Relaxed structures from a DFT study of Zr at the Σ11 (113)[1-10] symmetric tilt grain boundary in fcc Cu

They can include metastable forms and reference structures, such as a clean host or a free molecule. Learned potentials proposed many of the starting structures, and made any amorphous part.

A periodic cell (Cu175Zr), relaxed in r2SCAN with the first 24 atoms held:
176
Lattice="5.0567 -8.3857 0 5.0567 8.3857 0 0 0 24.0057" pbc="T T T"
Cu 5.689 -6.271 0
Cu 1.896 -2.078 0
Cu 4.424 -2.078 0
Cu 6.953 -2.078 0
Cu 3.16 2.115 0
Cu 5.689 2.115 0
Cu 8.217 2.115 0
Cu 4.424 6.308 0
Cu 3.16 -3.997 1.195
Cu 5.689 -3.997 1.195
Cu 1.896 0.196 1.195
Cu 4.425 0.196 1.195
Cu 6.953 0.196 1.195
Cu 9.481 0.196 1.195
Cu 3.16 4.389 1.195
Cu 5.689 4.389 1.195
Cu 3.16 -3.997 22.811
Cu 5.689 -3.997 22.811
Cu 1.896 0.196 22.811
Cu 4.425 0.196 22.811
Cu 6.953 0.196 22.811
Cu 9.481 0.196 22.811
Cu 3.16 4.389 22.811
Cu 5.689 4.389 22.811
Cu 4.426 -5.912 2.197
Cu 3.163 -1.72 2.194
Cu 5.691 -1.721 2.197
Cu 8.218 -1.721 2.195
Cu 1.899 2.474 2.197
Cu 4.426 2.474 2.197
Cu 6.956 2.473 2.197
Cu 5.69 6.664 2.195
Cu 4.43 -3.618 3.321
Cu 6.954 -3.618 3.321
Cu 0.636 0.575 3.316
Cu 3.164 0.573 3.318
Cu 5.693 0.573 3.306
Cu 8.221 0.572 3.319
Cu 4.426 4.766 3.317
Cu 6.959 4.765 3.317
Cu 5.696 -5.527 4.364
Cu 1.904 -1.337 4.354
Cu 4.434 -1.337 4.359
Cu 6.958 -1.337 4.361
Cu 3.164 2.858 4.362
Cu 5.696 2.859 4.356
Cu 8.227 2.858 4.361
Cu 4.43 7.049 4.355
Cu 4.443 0.958 5.439
Cu 6.954 0.958 5.441
Cu 5.698 5.151 5.45
Cu 3.173 -3.232 5.457
Cu 5.697 -3.235 5.467
Cu 1.906 0.958 5.451
Cu 9.489 0.958 5.451
Cu 3.166 5.153 5.458
Cu 4.435 -5.134 6.521
Cu 6.965 -5.134 6.522
Cu 0.644 -0.951 6.498
Cu 3.18 -0.948 6.505
Cu 5.701 -0.949 6.516
Cu 8.223 -0.948 6.508
Cu 4.438 3.248 6.504
Cu 6.963 3.247 6.504
Cu 5.703 -7.033 7.582
Cu 1.914 -2.847 7.596
Cu 4.442 -2.842 7.625
Cu 6.964 -2.841 7.625
Cu 3.197 1.342 7.569
Cu 5.703 1.337 7.601
Cu 8.209 1.344 7.573
Cu 4.436 5.539 7.598
Cu 1.913 -0.566 8.625
Cu 9.499 -0.564 8.627
Cu 5.705 3.609 8.64
Cu 5.705 -4.755 8.685
Cu 3.164 -4.745 8.651
Cu 4.44 -0.557 8.668
Cu 6.971 -0.557 8.67
Cu 3.19 3.638 8.65
Cu 4.404 -6.67 9.698
Cu 1.951 1.713 9.694
Cu 5.708 5.859 9.735
Cu 3.161 -2.432 9.78
Cu 5.707 -2.448 9.796
Cu 8.255 -2.431 9.779
Cu 4.453 1.729 9.774
Cu 6.959 1.731 9.777
Cu 0.652 -0.336 10.741
Cu 4.405 -4.34 10.79
Cu 7.011 -4.34 10.787
Cu 3.153 -0.159 10.809
Cu 5.705 -0.185 10.807
Cu 8.259 -0.159 10.81
Cu 4.459 4.007 10.795
Cu 6.957 4.01 10.797
Zr 5.713 -6.427 12.003
Cu 1.925 -2.137 12.004
Cu 4.443 -2.082 12.004
Cu 6.984 -2.085 12.003
Cu 3.283 2.13 12.003
Cu 5.715 2.073 12.004
Cu 8.147 2.133 12.005
Cu 4.446 6.248 12.003
Cu 4.411 -4.339 13.218
Cu 7.017 -4.342 13.217
Cu 3.163 -0.16 13.197
Cu 5.717 -0.185 13.2
Cu 8.269 -0.158 13.197
Cu 4.466 4.009 13.21
Cu 6.964 4.011 13.212
Cu 0.66 -0.336 13.265
Cu 3.165 -2.432 14.228
Cu 5.713 -2.448 14.211
Cu 8.259 -2.432 14.226
Cu 4.46 1.73 14.231
Cu 6.965 1.731 14.233
Cu 4.412 -6.671 14.311
Cu 1.959 1.713 14.31
Cu 5.711 5.859 14.272
Cu 5.711 -4.755 15.321
Cu 4.446 -0.557 15.337
Cu 6.976 -0.556 15.338
Cu 3.17 -4.746 15.356
Cu 1.919 -0.565 15.381
Cu 9.504 -0.564 15.38
Cu 3.195 3.639 15.356
Cu 5.71 3.61 15.366
Cu 5.708 -7.032 16.424
Cu 1.917 -2.848 16.409
Cu 4.447 -2.842 16.381
Cu 6.969 -2.841 16.381
Cu 3.202 1.343 16.435
Cu 5.708 1.338 16.405
Cu 8.215 1.343 16.435
Cu 4.44 5.539 16.409
Cu 4.439 -5.134 17.485
Cu 6.969 -5.134 17.485
Cu 0.648 -0.951 17.508
Cu 3.184 -0.948 17.5
Cu 5.705 -0.949 17.491
Cu 8.226 -0.948 17.5
Cu 4.442 3.248 17.503
Cu 6.967 3.246 17.503
Cu 3.177 -3.233 18.548
Cu 5.701 -3.235 18.539
Cu 3.169 5.153 18.548
Cu 1.909 0.958 18.554
Cu 4.447 0.959 18.566
Cu 6.957 0.959 18.567
Cu 9.493 0.958 18.555
Cu 5.702 5.151 18.556
Cu 5.697 -5.527 19.642
Cu 4.436 -1.337 19.645
Cu 6.96 -1.337 19.646
Cu 3.167 2.857 19.645
Cu 8.229 2.857 19.645
Cu 1.907 -1.337 19.651
Cu 5.698 2.859 19.651
Cu 4.432 7.048 19.651
Cu 4.431 -3.619 20.686
Cu 6.957 -3.618 20.685
Cu 0.637 0.574 20.689
Cu 3.166 0.572 20.688
Cu 5.694 0.573 20.7
Cu 8.222 0.572 20.688
Cu 4.428 4.766 20.689
Cu 6.962 4.766 20.689
Cu 4.427 -5.912 21.809
Cu 3.164 -1.72 21.811
Cu 5.691 -1.719 21.809
Cu 8.218 -1.721 21.811
Cu 1.899 2.474 21.808
Cu 4.426 2.473 21.809
Cu 6.956 2.473 21.809
Cu 5.691 6.665 21.81

A periodic cell (Cu175Zr), relaxed in r2SCAN with the first 24 atoms held:
176
Lattice="5.0567 -8.3857 0 5.0567 8.3857 0 0 0 24.0057" pbc="T T T"
Cu 5.689 -6.271 0
Cu 1.896 -2.078 0
Cu 4.424 -2.078 0
Cu 6.953 -2.078 0
Cu 3.16 2.115 0
Cu 5.689 2.115 0
Cu 8.217 2.115 0
Cu 4.424 6.308 0
Cu 3.16 -3.997 1.195
Cu 5.689 -3.997 1.195
Cu 1.896 0.196 1.195
Cu 4.425 0.196 1.195
Cu 6.953 0.196 1.195
Cu 9.481 0.196 1.195
Cu 3.16 4.389 1.195
Cu 5.689 4.389 1.195
Cu 3.16 -3.997 22.811
Cu 5.689 -3.997 22.811
Cu 1.896 0.196 22.811
Cu 4.425 0.196 22.811
Cu 6.953 0.196 22.811
Cu 9.481 0.196 22.811
Cu 3.16 4.389 22.811
Cu 5.689 4.389 22.811
Cu 4.429 -5.911 2.197
Cu 3.164 -1.718 2.196
Cu 5.692 -1.717 2.199
Cu 8.218 -1.716 2.198
Cu 1.899 2.477 2.196
Cu 4.425 2.474 2.197
Cu 6.955 2.474 2.185
Cu 5.69 6.668 2.196
Cu 4.431 -3.612 3.317
Cu 6.958 -3.611 3.319
Cu 0.636 0.579 3.316
Cu 3.165 0.578 3.316
Cu 5.695 0.578 3.318
Cu 8.22 0.578 3.319
Cu 4.427 4.773 3.318
Cu 6.957 4.775 3.317
Cu 5.702 2.865 4.342
Cu 8.221 2.864 4.343
Cu 5.697 -5.519 4.358
Cu 1.903 -1.327 4.358
Cu 4.434 -1.325 4.361
Cu 6.96 -1.329 4.368
Cu 3.167 2.866 4.359
Cu 4.43 7.061 4.361
Cu 3.172 -3.221 5.449
Cu 1.906 0.972 5.45
Cu 5.699 -3.217 5.462
Cu 4.438 0.971 5.453
Cu 6.964 0.968 5.458
Cu 9.489 0.971 5.455
Cu 3.169 5.169 5.463
Cu 5.696 5.165 5.45
Cu 4.426 -5.129 6.488
Cu 6.966 -5.113 6.503
Cu 0.644 -0.93 6.506
Cu 3.175 -0.929 6.504
Cu 5.705 -0.931 6.523
Cu 8.228 -0.931 6.524
Cu 4.45 3.255 6.484
Cu 6.967 3.251 6.488
Cu 5.712 -7.013 7.593
Cu 1.912 -2.839 7.584
Cu 4.433 -2.823 7.6
Cu 6.968 -2.828 7.636
Cu 3.17 1.37 7.591
Cu 5.702 1.366 7.614
Cu 8.236 1.367 7.615
Cu 4.447 5.561 7.601
Cu 3.162 -4.743 8.631
Cu 5.679 -4.742 8.63
Cu 1.914 -0.575 8.638
Cu 4.42 -0.514 8.647
Cu 9.52 -0.511 8.646
Cu 3.203 3.64 8.626
Cu 5.721 3.641 8.626
Cu 6.97 -0.524 8.67
Cu 4.466 -6.639 9.799
Cu 3.16 -2.452 9.766
Cu 5.66 -2.383 9.76
Cu 8.283 -2.382 9.758
Cu 1.917 1.67 9.76
Cu 4.422 1.744 9.795
Cu 6.971 1.748 9.788
Cu 5.725 5.932 9.766
Cu 4.335 -4.381 10.776
Cu 0.655 -0.221 10.808
Cu 3.175 -0.222 10.808
Cu 5.693 -0.149 10.809
Cu 8.251 -0.149 10.808
Cu 4.559 3.999 10.77
Cu 6.974 4.003 10.792
Zr 6.977 -4.34 10.965
Cu 1.922 -2.145 12.001
Cu 4.47 -2.136 11.995
Cu 5.728 2.086 12.013
Cu 8.233 2.088 12.013
Cu 4.428 6.249 11.992
Cu 5.679 -6.427 12.057
Cu 6.974 -1.934 12.064
Cu 3.224 1.959 12.055
Cu 4.501 -4.415 13.183
Cu 0.662 -0.262 13.22
Cu 3.184 -0.261 13.22
Cu 5.685 -0.153 13.22
Cu 8.276 -0.155 13.218
Cu 4.4 3.972 13.177
Cu 6.979 3.986 13.19
Cu 6.979 -4.427 13.458
Cu 4.459 -6.671 14.246
Cu 3.185 -2.512 14.214
Cu 5.702 -2.464 14.218
Cu 8.251 -2.464 14.217
Cu 4.439 1.716 14.246
Cu 6.978 1.724 14.221
Cu 5.71 5.873 14.213
Cu 1.922 1.662 14.258
Cu 3.178 -4.774 15.335
Cu 4.44 -0.582 15.348
Cu 6.975 -0.573 15.333
Cu 9.51 -0.582 15.348
Cu 5.715 3.613 15.332
Cu 5.672 -4.789 15.423
Cu 1.918 -0.605 15.356
Cu 3.221 3.596 15.423
Cu 5.707 -7.072 16.414
Cu 1.914 -2.869 16.393
Cu 4.434 -2.857 16.39
Cu 6.97 -2.865 16.385
Cu 3.179 1.314 16.416
Cu 5.709 1.333 16.392
Cu 8.235 1.332 16.391
Cu 4.45 5.529 16.389
Cu 4.422 -5.157 17.513
Cu 6.968 -5.165 17.509
Cu 0.648 -0.968 17.5
Cu 3.175 -0.967 17.5
Cu 5.705 -0.962 17.483
Cu 8.232 -0.962 17.482
Cu 4.458 3.229 17.514
Cu 6.968 3.234 17.491
Cu 3.17 -3.245 18.548
Cu 5.699 -3.246 18.542
Cu 6.965 0.947 18.542
Cu 3.173 5.14 18.542
Cu 5.701 5.141 18.548
Cu 1.908 0.939 18.561
Cu 4.44 0.944 18.551
Cu 9.488 0.943 18.55
Cu 5.696 -5.541 19.648
Cu 4.436 -1.346 19.644
Cu 6.961 -1.343 19.637
Cu 3.17 2.846 19.648
Cu 4.43 7.04 19.644
Cu 1.905 -1.348 19.651
Cu 5.703 2.846 19.653
Cu 8.221 2.845 19.651
Cu 4.429 -3.627 20.686
Cu 6.958 -3.624 20.682
Cu 0.634 0.564 20.689
Cu 3.167 0.565 20.69
Cu 5.696 0.567 20.688
Cu 8.22 0.566 20.687
Cu 4.43 4.759 20.686
Cu 6.958 4.759 20.686
Cu 4.426 -5.915 21.81
Cu 3.163 -1.723 21.81
Cu 5.692 -1.723 21.807
Cu 8.219 -1.723 21.807
Cu 1.898 2.47 21.808
Cu 4.426 2.471 21.81
Cu 6.955 2.469 21.815
Cu 5.689 6.663 21.81

A periodic cell (Cu175Zr), relaxed in r2SCAN with the first 24 atoms held:
176
Lattice="5.0567 -8.3857 0 5.0567 8.3857 0 0 0 24.0057" pbc="T T T"
Cu 5.689 -6.271 0
Cu 1.896 -2.078 0
Cu 4.424 -2.078 0
Cu 6.953 -2.078 0
Cu 3.16 2.115 0
Cu 5.689 2.115 0
Cu 8.217 2.115 0
Cu 4.424 6.308 0
Cu 3.16 -3.997 1.195
Cu 5.689 -3.997 1.195
Cu 1.896 0.196 1.195
Cu 4.425 0.196 1.195
Cu 6.953 0.196 1.195
Cu 9.481 0.196 1.195
Cu 3.16 4.389 1.195
Cu 5.689 4.389 1.195
Cu 3.16 -3.997 22.811
Cu 5.689 -3.997 22.811
Cu 1.896 0.196 22.811
Cu 4.425 0.196 22.811
Cu 6.953 0.196 22.811
Cu 9.481 0.196 22.811
Cu 3.16 4.389 22.811
Cu 5.689 4.389 22.811
Cu 4.429 -5.91 2.196
Cu 3.163 -1.719 2.193
Cu 5.693 -1.72 2.197
Cu 8.219 -1.72 2.198
Cu 1.899 2.477 2.198
Cu 4.426 2.475 2.196
Cu 6.956 2.478 2.195
Cu 5.691 6.667 2.193
Cu 4.432 -3.612 3.319
Cu 6.957 -3.617 3.326
Cu 0.637 0.578 3.314
Cu 3.166 0.578 3.314
Cu 5.702 0.578 3.304
Cu 8.216 0.577 3.305
Cu 4.426 4.774 3.32
Cu 6.957 4.771 3.315
Cu 5.696 -5.518 4.366
Cu 1.905 -1.33 4.35
Cu 4.437 -1.329 4.357
Cu 6.962 -1.331 4.364
Cu 3.169 2.869 4.366
Cu 5.697 2.866 4.354
Cu 8.224 2.866 4.354
Cu 4.431 7.056 4.359
Cu 3.171 -3.223 5.448
Cu 1.908 0.977 5.438
Cu 4.455 0.962 5.423
Cu 6.964 0.963 5.448
Cu 9.474 0.963 5.426
Cu 5.7 5.162 5.45
Cu 5.702 -3.222 5.469
Cu 3.169 5.163 5.47
Cu 4.425 -5.121 6.504
Cu 6.966 -5.13 6.536
Cu 0.656 -0.932 6.496
Cu 3.168 -0.934 6.495
Cu 5.701 -0.929 6.521
Cu 8.235 -0.929 6.522
Cu 6.967 3.244 6.498
Cu 4.451 3.262 6.505
Cu 5.663 -7.037 7.548
Cu 3.217 1.344 7.545
Cu 1.912 -2.881 7.592
Cu 4.414 -2.801 7.6
Cu 6.968 -2.807 7.621
Cu 5.717 1.356 7.603
Cu 8.22 1.357 7.604
Cu 4.467 5.587 7.6
Cu 5.661 -4.675 8.635
Cu 1.916 -0.649 8.645
Cu 3.221 3.712 8.634
Cu 3.166 -4.757 8.664
Cu 4.429 -0.547 8.675
Cu 6.97 -0.547 8.676
Cu 9.513 -0.547 8.677
Cu 5.716 3.625 8.665
Cu 4.356 -6.677 9.805
Cu 3.181 -2.515 9.801
Cu 5.692 -2.439 9.797
Cu 8.251 -2.44 9.799
Zr 1.919 1.74 9.832
Cu 4.536 1.704 9.804
Cu 6.974 1.717 9.802
Cu 5.707 5.871 9.801
Cu 4.464 -4.424 10.819
Cu 5.73 -0.211 10.836
Cu 8.219 -0.207 10.835
Cu 4.419 3.96 10.818
Cu 6.971 3.969 10.825
Cu 6.966 -4.253 10.87
Cu 0.593 -0.298 10.857
Cu 3.242 -0.3 10.856
Cu 1.925 -2.155 12.022
Cu 4.475 -2.176 12.039
Cu 5.733 2.056 12.036
Cu 8.236 2.058 12.038
Cu 4.431 6.208 12.039
Cu 5.679 -6.309 12.123
Cu 6.982 -2.063 12.056
Cu 3.233 2.066 12.12
Cu 4.44 -4.406 13.232
Cu 6.988 -4.393 13.231
Cu 0.668 -0.213 13.232
Cu 3.187 -0.215 13.233
Cu 5.71 -0.204 13.233
Cu 8.258 -0.204 13.233
Cu 4.473 3.978 13.232
Cu 6.983 3.981 13.22
Cu 3.186 -2.484 14.233
Cu 5.717 -2.486 14.238
Cu 8.247 -2.486 14.238
Cu 6.983 1.707 14.239
Cu 5.719 5.902 14.233
Cu 4.437 -6.682 14.276
Cu 1.925 1.705 14.257
Cu 4.471 1.704 14.275
Cu 3.182 -4.772 15.359
Cu 5.712 -4.773 15.356
Cu 1.922 -0.584 15.366
Cu 4.449 -0.584 15.36
Cu 6.979 -0.581 15.358
Cu 9.509 -0.585 15.36
Cu 3.19 3.614 15.356
Cu 5.719 3.615 15.36
Cu 5.71 -7.058 16.408
Cu 1.918 -2.862 16.402
Cu 4.446 -2.863 16.4
Cu 6.974 -2.862 16.401
Cu 3.184 1.329 16.407
Cu 5.718 1.33 16.417
Cu 8.232 1.329 16.416
Cu 4.447 5.523 16.401
Cu 4.443 -5.154 17.498
Cu 6.972 -5.153 17.495
Cu 0.649 -0.963 17.503
Cu 3.179 -0.962 17.503
Cu 5.706 -0.962 17.497
Cu 8.236 -0.962 17.498
Cu 4.443 3.232 17.498
Cu 6.972 3.234 17.501
Cu 5.703 -3.245 18.549
Cu 3.175 5.14 18.549
Cu 3.176 -3.245 18.552
Cu 1.911 0.949 18.552
Cu 4.439 0.947 18.552
Cu 6.968 0.945 18.563
Cu 9.495 0.946 18.552
Cu 5.703 5.141 18.552
Cu 5.7 -5.536 19.647
Cu 1.907 -1.344 19.649
Cu 4.437 -1.345 19.65
Cu 6.963 -1.344 19.646
Cu 3.171 2.85 19.647
Cu 5.699 2.848 19.648
Cu 8.228 2.848 19.647
Cu 4.434 7.039 19.65
Cu 4.431 -3.626 20.688
Cu 6.959 -3.626 20.687
Cu 0.638 0.568 20.688
Cu 3.167 0.568 20.688
Cu 5.693 0.567 20.692
Cu 8.225 0.567 20.691
Cu 4.431 4.76 20.688
Cu 6.959 4.761 20.688
Cu 4.427 -5.914 21.81
Cu 3.163 -1.723 21.811
Cu 5.693 -1.723 21.811
Cu 8.219 -1.723 21.81
Cu 1.899 2.469 21.809
Cu 4.428 2.472 21.81
Cu 6.956 2.47 21.811
Cu 5.691 6.663 21.81

A periodic cell (Cu175Zr), relaxed in r2SCAN with the first 24 atoms held:
176
Lattice="5.0567 -8.3857 0 5.0567 8.3857 0 0 0 24.0057" pbc="T T T"
Cu 5.689 -6.271 0
Cu 1.896 -2.078 0
Cu 4.424 -2.078 0
Cu 6.953 -2.078 0
Cu 3.16 2.115 0
Cu 5.689 2.115 0
Cu 8.217 2.115 0
Cu 4.424 6.308 0
Cu 3.16 -3.997 1.195
Cu 5.689 -3.997 1.195
Cu 1.896 0.196 1.195
Cu 4.425 0.196 1.195
Cu 6.953 0.196 1.195
Cu 9.481 0.196 1.195
Cu 3.16 4.389 1.195
Cu 5.689 4.389 1.195
Cu 3.16 -3.997 22.811
Cu 5.689 -3.997 22.811
Cu 1.896 0.196 22.811
Cu 4.425 0.196 22.811
Cu 6.953 0.196 22.811
Cu 9.481 0.196 22.811
Cu 3.16 4.389 22.811
Cu 5.689 4.389 22.811
Cu 4.422 -5.913 2.183
Cu 3.163 -1.719 2.194
Cu 5.694 -1.716 2.198
Cu 8.22 -1.719 2.205
Cu 1.9 2.474 2.193
Cu 4.428 2.475 2.193
Cu 6.963 2.473 2.182
Cu 5.689 6.671 2.198
Cu 4.43 -3.612 3.313
Cu 6.958 -3.609 3.325
Cu 0.634 0.577 3.318
Cu 3.166 0.576 3.311
Cu 5.699 0.577 3.316
Cu 8.224 0.576 3.322
Cu 4.43 4.778 3.325
Cu 6.957 4.775 3.313
Cu 5.678 -5.526 4.327
Cu 3.17 2.872 4.342
Cu 5.718 2.858 4.323
Cu 1.905 -1.327 4.356
Cu 4.435 -1.327 4.354
Cu 6.965 -1.326 4.376
Cu 8.226 2.859 4.351
Cu 4.431 7.059 4.377
Cu 3.172 -3.239 5.441
Cu 1.916 0.97 5.44
Cu 4.432 0.968 5.438
Cu 5.688 -3.215 5.451
Cu 6.963 0.977 5.468
Cu 9.497 0.977 5.469
Cu 3.172 5.157 5.486
Cu 5.712 5.168 5.452
Cu 4.485 3.237 6.45
Cu 4.425 -5.13 6.509
Cu 6.92 -5.144 6.452
Cu 3.175 -0.981 6.498
Cu 0.669 -0.898 6.511
Cu 5.681 -0.899 6.511
Cu 8.232 -0.909 6.528
Cu 6.979 3.254 6.508
Cu 5.722 -7.022 7.641
Cu 1.925 -2.843 7.612
Cu 4.427 -2.84 7.611
Cu 6.923 -2.764 7.589
Cu 3.18 1.248 7.584
Cu 5.69 1.363 7.639
Cu 8.233 1.361 7.632
Cu 4.487 5.621 7.589
Cu 3.18 -4.763 8.675
Cu 5.62 -4.757 8.683
Cu 1.908 -0.595 8.687
Cu 4.451 -0.596 8.688
Cu 6.972 -0.542 8.689
Cu 9.5 -0.542 8.689
Zr 3.18 3.622 8.718
Cu 5.797 3.623 8.682
Cu 4.437 -6.672 9.828
Cu 3.184 -2.491 9.803
Cu 5.722 -2.497 9.802
Cu 6.988 1.711 9.828
Cu 5.701 5.887 9.8
Cu 8.238 -2.391 9.881
Cu 1.87 1.634 9.869
Cu 4.498 1.634 9.868
Cu 4.416 -4.408 10.838
Cu 0.623 -0.26 10.846
Cu 5.742 -0.259 10.845
Cu 3.183 -0.241 10.83
Cu 7.011 3.976 10.836
Cu 6.88 -4.38 10.928
Cu 8.239 -0.154 10.867
Cu 4.546 4 10.925
Cu 5.709 -6.339 12.049
Cu 1.922 -2.139 12.021
Cu 4.454 -2.139 12.022
Cu 5.73 2.044 12.05
Cu 3.191 2.083 12.015
Cu 6.99 -2.13 12.064
Cu 8.248 2.08 12.056
Cu 4.444 6.254 12.062
Cu 4.467 -4.397 13.229
Cu 0.665 -0.214 13.227
Cu 3.189 -0.207 13.217
Cu 5.713 -0.214 13.228
Cu 8.246 -0.206 13.243
Cu 6.97 3.988 13.227
Cu 6.995 -4.408 13.285
Cu 4.442 3.977 13.283
Cu 4.455 -6.676 14.24
Cu 3.187 -2.482 14.228
Cu 5.714 -2.484 14.238
Cu 1.927 1.701 14.239
Cu 4.448 1.701 14.24
Cu 6.977 1.71 14.241
Cu 5.717 5.903 14.237
Cu 8.244 -2.477 14.262
Cu 3.184 -4.77 15.352
Cu 5.708 -4.779 15.372
Cu 1.922 -0.583 15.355
Cu 4.446 -0.583 15.355
Cu 6.971 -0.577 15.362
Cu 9.51 -0.578 15.362
Cu 3.186 3.605 15.386
Cu 5.719 3.608 15.373
Cu 5.71 -7.057 16.406
Cu 1.917 -2.861 16.398
Cu 4.444 -2.862 16.398
Cu 6.969 -2.863 16.408
Cu 3.18 1.327 16.405
Cu 5.707 1.329 16.406
Cu 8.237 1.334 16.399
Cu 4.45 5.523 16.408
Cu 4.438 -5.155 17.501
Cu 6.969 -5.156 17.506
Cu 0.651 -0.962 17.5
Cu 3.178 -0.961 17.496
Cu 5.704 -0.962 17.5
Cu 8.234 -0.96 17.495
Cu 4.443 3.23 17.508
Cu 6.974 3.231 17.502
Cu 3.174 -3.243 18.546
Cu 5.699 -3.246 18.552
Cu 1.91 0.946 18.553
Cu 4.437 0.947 18.553
Cu 6.967 0.947 18.551
Cu 9.493 0.946 18.551
Cu 3.173 5.141 18.552
Cu 5.705 5.14 18.554
Cu 5.698 -5.538 19.648
Cu 1.907 -1.344 19.648
Cu 4.434 -1.345 19.648
Cu 6.962 -1.345 19.647
Cu 5.7 2.848 19.649
Cu 4.434 7.041 19.647
Cu 3.17 2.848 19.651
Cu 8.227 2.848 19.652
Cu 4.428 -3.625 20.689
Cu 6.958 -3.626 20.688
Cu 0.637 0.567 20.688
Cu 3.166 0.567 20.69
Cu 5.694 0.567 20.688
Cu 8.223 0.567 20.689
Cu 4.43 4.76 20.689
Cu 6.961 4.761 20.689
Cu 4.429 -5.915 21.81
Cu 3.164 -1.722 21.811
Cu 5.692 -1.723 21.809
Cu 8.22 -1.723 21.81
Cu 1.898 2.47 21.81
Cu 4.428 2.471 21.812
Cu 6.954 2.471 21.81
Cu 5.691 6.663 21.81
